Relaxed structures: P-62m TaN(11-20) on C2/m Ga2O3(100)

2 cells of TaN(11-20) on 3 of Ga2O3(100), with [0001] along [001]; the film is strained by +1.4% and −0.1% in the plane and −0.5% along its normal. The learned potential PET-MAD placed the film on the substrate, for up to three pairs of terminations. DFT then relaxed up to 6 Å on each side of the interface, with the rest of the substrate held and the rest of the film rigid, and the same atoms of each slab alone.

The interface (48 Ga, 30 N, 72 O and 30 Ta atoms), relaxed in r2SCAN+rVV10:
180
Lattice="0 5.807 0 -9.119 0 0 0 0 48" pbc="T T F"
O -7.601 1.219 6.583
O -4.562 1.219 6.583
O -1.522 1.219 6.583
O -7.599 4.522 6.601
O -4.56 4.522 6.601
O -1.52 4.522 6.601
Ga -6.081 5.777 6.86
Ga -3.042 5.777 6.86
Ga -0.002 5.777 6.86
Ga -7.6 2.866 7.461
Ga -4.56 2.866 7.461
Ga -1.52 2.866 7.461
O -6.08 2.854 8.523
O -3.04 2.854 8.523
O -0.001 2.854 8.523
O -6.079 5.8 8.751
O -3.04 5.8 8.751
O 0 5.8 8.751
Ga -7.599 5.769 9.765
Ga -4.559 5.769 9.765
Ga -1.52 5.769 9.765
Ga -6.081 2.958 10.471
Ga -3.042 2.958 10.471
Ga -0.002 2.958 10.471
O -7.601 4.153 10.606
O -4.561 4.153 10.606
O -1.522 4.153 10.606
O -7.6 1.573 10.676
O -4.561 1.573 10.676
O -1.521 1.573 10.676
O -6.079 2.749 12.495
O -3.04 2.749 12.495
O 0 2.749 12.495
O -6.079 0.141 12.583
O -3.04 0.141 12.583
O 0 0.141 12.583
Ga -7.599 1.353 12.663
Ga -4.559 1.353 12.663
Ga -1.52 1.353 12.663
Ga -6.079 4.341 13.47
Ga -3.04 4.341 13.47
Ga 0 4.341 13.47
O -7.599 4.299 14.509
O -4.559 4.299 14.509
O -1.52 4.299 14.509
O -7.599 1.485 14.593
O -4.559 1.485 14.593
O -1.52 1.485 14.593
Ga -6.079 1.442 15.632
Ga -3.04 1.442 15.632
Ga 0 1.442 15.632
Ga -7.599 4.431 16.44
Ga -4.559 4.431 16.44
Ga -1.52 4.431 16.44
O -6.079 5.643 16.52
O -3.04 5.643 16.52
O 0 5.643 16.52
O -6.079 3.035 16.608
O -3.04 3.035 16.608
O 0 3.035 16.608
O -7.599 4.206 18.436
O -4.559 4.206 18.436
O -1.52 4.206 18.436
O -7.599 1.599 18.524
O -4.559 1.599 18.524
O -1.52 1.599 18.524
Ga -6.079 2.811 18.604
Ga -3.04 2.811 18.604
Ga 0 2.811 18.604
Ga -7.599 5.799 19.412
Ga -4.559 5.799 19.412
Ga -1.52 5.799 19.412
O -6.079 2.943 20.534
O -3.04 2.943 20.534
O 0 2.943 20.534
O -6.079 5.756 20.451
O -3.04 5.756 20.451
O 0 5.756 20.451
Ga -7.599 2.9 21.573
Ga -4.559 2.9 21.573
Ga -1.52 2.9 21.573
Ga -6.079 0.081 22.381
Ga -3.04 0.081 22.381
Ga 0 0.081 22.381
O -7.599 1.293 22.461
O -4.559 1.293 22.461
O -1.52 1.293 22.461
O -7.599 4.492 22.549
O -4.559 4.492 22.549
O -1.52 4.492 22.549
O -6.083 3.065 24.434
O -3.036 3.065 24.434
O -6.082 5.664 24.368
O -3.037 5.664 24.368
O 0 5.667 24.379
O 0 3.067 24.458
Ga -4.559 4.266 24.539
Ga -7.598 4.271 24.551
Ga -1.521 4.271 24.551
Ga -6.069 1.46 25.303
Ga -3.05 1.46 25.303
Ga 0 1.459 25.322
O -7.586 1.431 26.341
O -4.56 1.434 26.341
O -1.533 1.431 26.341
O -7.593 4.383 26.484
O -4.56 4.385 26.453
O -1.526 4.382 26.484
Ga -6.067 4.366 27.522
Ga -3.052 4.365 27.522
Ga 0 4.366 27.534
Ga -7.597 1.458 28.233
Ga -1.523 1.458 28.233
Ga -4.559 1.458 28.272
O 0 0.168 28.439
O 0 2.742 28.41
O -6.016 2.767 28.436
O -3.103 2.766 28.434
O -6.014 0.147 28.454
O -3.105 0.147 28.454
N -7.368 4.361 30.099
N -1.752 4.358 30.097
N -7.386 1.463 30.157
N -1.733 1.461 30.156
N -4.559 1.461 30.358
N -4.559 4.361 30.43
Ta -6.104 2.94 30.836
Ta -3.014 2.937 30.838
Ta -6.106 5.788 30.831
Ta -3.013 5.785 30.832
Ta -0.001 1.457 31.024
Ta -0.001 4.366 30.956
N -6.331 1.462 32.521
N -2.788 1.454 32.521
N -6.333 4.366 32.533
N -2.785 4.359 32.533
N 0 1.459 33.032
N 0 4.362 33
Ta -7.582 0.011 33.533
Ta -4.56 1.458 33.516
Ta -7.583 2.919 33.534
Ta -1.536 2.907 33.533
Ta -4.56 4.362 33.511
Ta -1.536 5.806 33.532
N -1.776 1.444 35.114
N -7.341 1.473 35.113
N -1.776 4.348 35.114
N -7.341 4.377 35.113
N -4.558 1.458 35.568
N -4.558 4.361 35.568
Ta -6.08 0.008 36.119
Ta -3.039 0.008 36.118
Ta 0 1.459 36.117
Ta -6.08 2.911 36.119
Ta -3.039 2.911 36.118
Ta 0 4.363 36.117
N -6.306 1.457 37.721
N -2.806 1.457 37.73
N -6.306 4.36 37.721
N -2.806 4.361 37.73
N -9.112 1.458 38.114
N -9.112 4.361 38.114
Ta -7.609 0.008 38.689
Ta -1.5 0.007 38.66
Ta -7.609 2.911 38.689
Ta -1.5 2.91 38.66
Ta -4.572 1.453 38.81
Ta -4.572 4.357 38.81
N -7.481 1.46 40.317
N -1.602 1.458 40.26
N -7.481 4.363 40.317
N -1.602 4.361 40.26
Ta -5.959 0.011 40.956
Ta -5.959 2.914 40.956
Ta -2.968 0.008 41.13
Ta -2.968 2.912 41.13
N -4.444 1.463 41.225
N -4.444 4.367 41.225
Ta -0.011 1.456 41.437
Ta -0.011 4.36 41.437

The strained slab of P-62m TaN(11-20) alone (30 N and 30 Ta atoms), relaxed in r2SCAN+rVV10:
60
Lattice="0 5.807 0 -9.119 0 0 0 0 25.6" pbc="T T F"
N -7.351 1.463 7.107
N -1.768 1.459 7.106
N -7.351 4.366 7.107
N -1.768 4.362 7.106
N -4.559 1.461 7.495
N -4.559 4.365 7.495
Ta -6.12 0.012 7.928
Ta -2.998 0.007 7.93
Ta -6.119 2.916 7.928
Ta -2.998 2.91 7.93
Ta 0 1.461 7.963
Ta 0 4.364 7.963
N -6.344 1.465 9.589
N -2.776 1.456 9.59
N -6.344 4.368 9.589
N -2.776 4.36 9.59
N 0 1.461 10.019
N 0 4.364 10.019
Ta -7.599 0.015 10.576
Ta -1.52 0.003 10.575
Ta -4.561 1.461 10.558
Ta -7.6 2.919 10.576
Ta -1.52 2.907 10.575
Ta -4.561 4.364 10.558
N -1.776 1.447 12.157
N -7.341 1.475 12.156
N -7.341 4.379 12.156
N -1.776 4.35 12.157
N -4.558 1.46 12.611
N -4.558 4.363 12.611
Ta -6.08 0.01 13.163
Ta -3.039 0.01 13.161
Ta 0 1.462 13.16
Ta -6.08 2.913 13.163
Ta -3.039 2.913 13.161
Ta 0 4.365 13.16
N -6.306 1.459 14.764
N -2.806 1.459 14.773
N -6.306 4.362 14.764
N -2.806 4.363 14.773
N -9.112 1.46 15.158
N -9.112 4.364 15.158
Ta -7.609 0.01 15.732
Ta -1.5 0.009 15.703
Ta -7.609 2.913 15.732
Ta -1.5 2.912 15.703
Ta -4.572 1.455 15.853
Ta -4.572 4.359 15.853
N -1.602 1.46 17.303
N -1.602 4.363 17.303
N -7.481 1.462 17.36
N -7.481 4.365 17.36
Ta -5.959 0.013 17.999
Ta -5.959 2.917 17.999
Ta -2.969 0.01 18.173
Ta -2.969 2.914 18.173
N -4.444 1.466 18.268
N -4.444 4.369 18.268
Ta -0.011 1.459 18.48
Ta -0.011 4.362 18.48
